Relaxed point defects in Li2CdSnTe4 (Pmn21)

Each is one defect in a periodic cell, named by the atoms that it adds and removes. Nearby atoms may have rearranged, and its site needn't be the most stable one. Unless it was free, the lattice is the bulk crystal's, which may come from another functional.

One interstitial Ag atom (AgCd6Li12Sn6Te24), relaxed in r2SCAN+rVV10 with the lattice free:
49
Lattice="9.0453 -0.0043 0.0019 -0.0021 7.836 7.4353 0.0048 0.0219 22.2829" pbc="T T T"
Te 2.203 2.745 2.746
Te 6.812 2.725 2.737
Cd 4.495 1.305 3.64
Sn 9.036 1.357 3.665
Te 4.53 1.322 6.488
Te 8.979 1.493 6.452
Te 2.276 5.241 6.45
Te 6.739 5.235 6.461
Ag 2.266 2.629 7.439
Li 6.707 2.652 7.407
Sn 4.513 6.587 7.414
Cd 9.026 6.693 7.36
Li 2.329 0.144 9.036
Te 6.765 2.758 10.137
Te 2.32 2.706 10.229
Te 4.515 6.476 10.183
Te 0 6.596 10.195
Li 6.807 5.346 11.072
Li 2.234 5.368 11.117
Cd 4.64 1.257 11.192
Sn 9 1.45 11.181
Te 6.872 5.071 13.795
Te 2.219 5.228 13.863
Te 4.509 1.369 13.992
Te 9.035 1.454 13.964
Sn 4.616 6.463 14.679
Cd 8.963 6.649 14.727
Li 2.244 2.641 14.844
Li 6.774 2.549 14.908
Te 4.504 6.477 17.537
Te 2.231 2.719 17.59
Te 6.8 2.742 17.626
Te 0.05 6.662 17.603
Cd 4.515 1.268 18.526
Sn 9.038 1.378 18.54
Li 6.82 5.363 18.542
Li 2.25 5.289 18.588
Te 9.041 1.537 21.306
Te 2.297 5.216 21.327
Te 6.738 5.233 21.295
Te 4.515 1.376 21.363
Li 2.285 2.616 22.281
Li 6.75 2.631 22.266
Sn 4.518 6.579 22.273
Cd 9.041 6.626 22.264
Te 4.524 6.445 25.037
Te 9.032 6.599 25.106
Li 6.803 5.338 26
Li 2.23 5.36 25.985
